Relaxed surfaces of HfCu2As2 (P-3m1)

Miller indices refer to the conventional cell with roughly a = 3.9 Å, c = 6.4 Å. A slab's termination, or an adsorbate's site, needn't be the most stable one. Unless it was free, the lattice is the bulk crystal's, which may come from another functional.

A (0001) slab (4 As, 4 Cu and 2 Hf atoms), relaxed in RPBE:
10
Lattice="3.9944 0 0 -1.9972 3.4592 0 0 0 26.137" pbc="T T F"
As 1.997 1.153 8.061
Cu 0 2.306 8.253
Hf 0 0 9.873
As 0 2.306 11.424
Cu 1.997 1.153 12.183
Cu 0 2.306 13.954
As 1.997 1.153 14.713
Hf 0 0 16.264
Cu 1.997 1.153 17.884
As 0 2.306 18.076

A (0001) slab with OH added as an adsorbate (12 As, 12 Cu, 1 H, 6 Hf and 1 O atoms), relaxed in RPBE with the first 21 atoms held:
32
Lattice="0 6.9185 0 -5.9916 3.4592 0 0 0 26.137" pbc="T T F"
As -1.997 1.153 6.811
As -3.994 4.612 6.811
As 0 4.612 6.811
Cu -3.994 2.306 7.003
Cu 0 2.306 7.003
Cu -1.997 5.765 7.003
Hf 0 0 8.623
Hf -1.997 3.459 8.623
Hf -3.994 6.918 8.623
As -3.994 2.306 10.174
As 0 2.306 10.174
As -1.997 5.765 10.174
Cu -1.997 1.153 10.933
Cu -3.994 4.612 10.933
Cu 0 4.612 10.933
Cu -3.994 2.306 12.704
Cu 0 2.306 12.704
Cu -1.997 5.765 12.704
As -1.997 1.153 13.463
As -3.994 4.612 13.463
As 0 4.612 13.463
Hf -5.944 3.488 15.056
Hf -2.045 3.488 15.057
Hf -3.995 6.866 15.063
As -3.995 2.364 16.652
As -5.926 5.73 16.69
As -2.059 5.733 16.683
Cu -1.991 1.155 16.776
Cu -0.005 4.612 16.776
Cu -3.989 4.609 17.631
O -3.951 4.317 19.466
H -3.986 5.153 19.959

A (0001) slab with OH added as an adsorbate (12 As, 12 Cu, 1 H, 6 Hf and 1 O atoms), relaxed in RPBE with the first 21 atoms held:
32
Lattice="0 6.9185 0 -5.9916 3.4592 0 0 0 26.137" pbc="T T F"
As -1.997 1.153 6.811
As -3.994 4.612 6.811
As 0 4.612 6.811
Cu -3.994 2.306 7.003
Cu 0 2.306 7.003
Cu -1.997 5.765 7.003
Hf 0 0 8.623
Hf -1.997 3.459 8.623
Hf -3.994 6.918 8.623
As -3.994 2.306 10.174
As 0 2.306 10.174
As -1.997 5.765 10.174
Cu -1.997 1.153 10.933
Cu -3.994 4.612 10.933
Cu 0 4.612 10.933
Cu -3.994 2.306 12.704
Cu 0 2.306 12.704
Cu -1.997 5.765 12.704
As -1.997 1.153 13.463
As -3.994 4.612 13.463
As 0 4.612 13.463
Hf -2 3.411 15
Hf -5.951 3.486 15
Hf -4.037 6.943 15.01
Cu -3.978 4.621 16.5
Cu -0.019 4.623 16.506
Cu -1.996 8.053 16.5
As -3.993 2.306 16.873
As -5.991 5.764 16.873
As -1.997 5.765 16.924
O -1.949 5.738 18.798
H -2.747 6.198 19.119

A (0001) slab (12 As, 12 Cu and 6 Hf atoms), relaxed in RPBE with the first 21 atoms held:
30
Lattice="0 6.9185 0 -5.9916 3.4592 0 0 0 26.137" pbc="T T F"
As -1.997 1.153 6.811
As -3.994 4.612 6.811
As 0 4.612 6.811
Cu -3.994 2.306 7.003
Cu 0 2.306 7.003
Cu -1.997 5.765 7.003
Hf 0 0 8.623
Hf -1.997 3.459 8.623
Hf -3.994 6.918 8.623
As -3.994 2.306 10.174
As 0 2.306 10.174
As -1.997 5.765 10.174
Cu -1.997 1.153 10.933
Cu -3.994 4.612 10.933
Cu 0 4.612 10.933
Cu -3.994 2.306 12.704
Cu 0 2.306 12.704
Cu -1.997 5.765 12.704
As -1.997 1.153 13.463
As -3.994 4.612 13.463
As 0 4.612 13.463
Hf -5.988 3.461 15.011
Hf -2.001 3.461 15.011
Hf -3.994 6.914 15.011
Cu -1.998 1.153 16.641
Cu 0 4.612 16.641
Cu -3.994 4.612 16.661
As -0.001 2.306 16.836
As -1.997 5.765 16.838
As -3.995 9.224 16.843
